Relaxed surfaces of SmIr2Si2 (I4/mmm)

Miller indices refer to the conventional cell with roughly a = 4.1 Å, c = 10.0 Å. A slab's termination, or an adsorbate's site, needn't be the most stable one. Unless it was free, the lattice is the bulk crystal's, which may come from another functional.

A (001) slab (4 Ir, 4 Si and 2 Sm atoms), relaxed in RPBE with the first 6 atoms held:
10
Lattice="4.1195 0 0 0 4.1195 0 0 0 24.3711" pbc="T T F"
Sm 0 0 6.69
Si 2.06 2.06 7.658
Ir 2.06 0 9.021
Ir 0 2.06 9.021
Si 0 0 10.309
Sm 2.06 2.06 11.562
Si 0 0 12.87
Ir 2.06 0 14.093
Ir 0 2.06 14.093
Si 2.06 2.06 15.303

A (001) slab (4 Ir, 4 Si and 2 Sm atoms), relaxed in RPBE with the first 6 atoms held:
10
Lattice="4.1195 0 0 0 4.1195 0 0 0 24.3711" pbc="T T F"
Si 2.06 2.06 6.607
Ir 2.06 0 7.817
Ir 0 2.06 7.817
Si 0 0 9.056
Sm 2.06 2.06 10.309
Si 0 0 11.562
Ir 2.06 0 12.86
Ir 0 2.06 12.86
Si 2.06 2.06 14.22
Sm 0 0 15.184

A (001) slab with O added as an adsorbate (8 Ir, 1 O, 8 Si and 4 Sm atoms), relaxed in RPBE with the first 12 atoms held:
21
Lattice="4.1195 4.1195 0 -4.1195 4.1195 0 0 0 24.3711" pbc="T T F"
Si -2.06 2.06 6.607
Si 2.06 2.06 6.607
Ir 0 2.06 7.817
Ir -2.06 4.12 7.817
Ir 2.06 4.12 7.817
Ir 0 6.179 7.817
Si 0 0 9.056
Si 0 4.12 9.056
Sm -2.06 2.06 10.309
Sm 2.06 2.06 10.309
Si 0 0 11.562
Si 0 4.12 11.562
Ir 0.029 2.062 12.851
Ir -2.058 4.148 12.851
Ir 2.061 4.099 12.906
Ir -0.02 6.181 12.906
Si 2.058 6.178 14.078
Si 2.059 2.059 14.315
Sm 0.027 0.027 15.187
Sm -0.111 4.008 15.211
O -1.847 2.272 15.762

A (001) slab with O added as an adsorbate (8 Ir, 1 O, 8 Si and 4 Sm atoms), relaxed in RPBE with the first 12 atoms held:
21
Lattice="4.1195 4.1195 0 -4.1195 4.1195 0 0 0 24.3711" pbc="T T F"
Si -2.06 2.06 6.607
Si 2.06 2.06 6.607
Ir 0 2.06 7.817
Ir -2.06 4.12 7.817
Ir 2.06 4.12 7.817
Ir 0 6.179 7.817
Si 0 0 9.056
Si 0 4.12 9.056
Sm -2.06 2.06 10.309
Sm 2.06 2.06 10.309
Si 0 0 11.562
Si 0 4.12 11.562
Ir 0.036 2.06 12.822
Ir -2.057 4.141 12.885
Ir 2.063 4.099 12.885
Ir -0.02 6.179 12.923
Si 2.054 6.179 14.079
Si 2.061 2.06 14.315
Sm -0.075 0.13 15.202
Sm -0.075 3.989 15.202
O -1.665 2.06 15.753

A (001) slab with CO added as an adsorbate (1 C, 8 Ir, 1 O, 8 Si and 4 Sm atoms), relaxed in RPBE with the first 12 atoms held:
22
Lattice="4.1195 4.1195 0 -4.1195 4.1195 0 0 0 24.3711" pbc="T T F"
Si -2.06 2.06 6.607
Si 2.06 2.06 6.607
Ir 0 2.06 7.817
Ir -2.06 4.12 7.817
Ir 2.06 4.12 7.817
Ir 0 6.179 7.817
Si 0 0 9.056
Si 0 4.12 9.056
Sm -2.06 2.06 10.309
Sm 2.06 2.06 10.309
Si 0 0 11.562
Si 0 4.12 11.562
Ir 0.037 2.063 12.823
Ir -2.058 4.163 12.793
Ir 2.057 4.101 12.859
Ir -0.024 6.18 12.857
Si -2.017 2.07 14.029
Si 2.034 2.078 14.273
Sm 0.068 8.088 15.341
Sm -0.167 4.129 15.432
C -2.014 2.464 15.948
O 0.964 6.084 16.535

A (001) slab with H added as an adsorbate (1 H, 8 Ir, 8 Si and 4 Sm atoms), relaxed in RPBE with the first 12 atoms held:
21
Lattice="4.1195 4.1195 0 -4.1195 4.1195 0 0 0 24.3711" pbc="T T F"
Sm 0 0 6.69
Sm 0 4.12 6.69
Si -2.06 2.06 7.658
Si 2.06 2.06 7.658
Ir 0 2.06 9.021
Ir -2.06 4.12 9.021
Ir 2.06 4.12 9.021
Ir 0 6.179 9.021
Si 0 0 10.309
Si 0 4.12 10.309
Sm -2.06 2.06 11.562
Sm 2.06 2.06 11.562
Si 0 0 12.886
Si 0 4.12 12.886
Ir -0.009 2.06 14.113
Ir -2.06 4.111 14.113
Ir 2.06 4.128 14.113
Ir 0.009 6.179 14.113
Si 2.06 2.06 15.347
Si -2.06 2.06 15.354
H 2.06 2.06 16.849

A (001) slab with H added as an adsorbate (1 H, 8 Ir, 8 Si and 4 Sm atoms), relaxed in RPBE with the first 12 atoms held:
21
Lattice="4.1195 4.1195 0 -4.1195 4.1195 0 0 0 24.3711" pbc="T T F"
Si -2.06 2.06 6.607
Si 2.06 2.06 6.607
Ir 0 2.06 7.817
Ir -2.06 4.12 7.817
Ir 2.06 4.12 7.817
Ir 0 6.179 7.817
Si 0 0 9.056
Si 0 4.12 9.056
Sm -2.06 2.06 10.309
Sm 2.06 2.06 10.309
Si 0 0 11.562
Si 0 4.12 11.562
Ir 0 2.06 12.81
Ir -2.06 4.12 12.841
Ir 2.06 4.12 12.841
Ir 0 6.179 12.879
Si -1.996 2.06 14.187
Si 1.996 2.06 14.187
Sm 0 4.289 15.274
Sm 0 8.07 15.274
H 0 6.179 16.579

A (001) slab with CH3 added as an adsorbate (1 C, 3 H, 8 Ir, 8 Si and 4 Sm atoms), relaxed in RPBE with the first 12 atoms held:
24
Lattice="4.1195 4.1195 0 -4.1195 4.1195 0 0 0 24.3711" pbc="T T F"
Sm 0 0 6.69
Sm 0 4.12 6.69
Si -2.06 2.06 7.658
Si 2.06 2.06 7.658
Ir 0 2.06 9.021
Ir -2.06 4.12 9.021
Ir 2.06 4.12 9.021
Ir 0 6.179 9.021
Si 0 0 10.309
Si 0 4.12 10.309
Sm -2.06 2.06 11.562
Sm 2.06 2.06 11.562
Si -4.119 4.118 12.884
Si -0.001 4.118 12.884
Ir -0.003 2.059 14.106
Ir -2.06 4.116 14.108
Ir 2.06 4.123 14.105
Ir 0.003 6.178 14.106
Si 2.06 6.178 15.334
Si 2.06 2.063 15.372
C 2.06 2.081 17.275
H 1.165 2.602 17.643
H -1.165 6.722 17.643
H -2.06 5.172 17.661
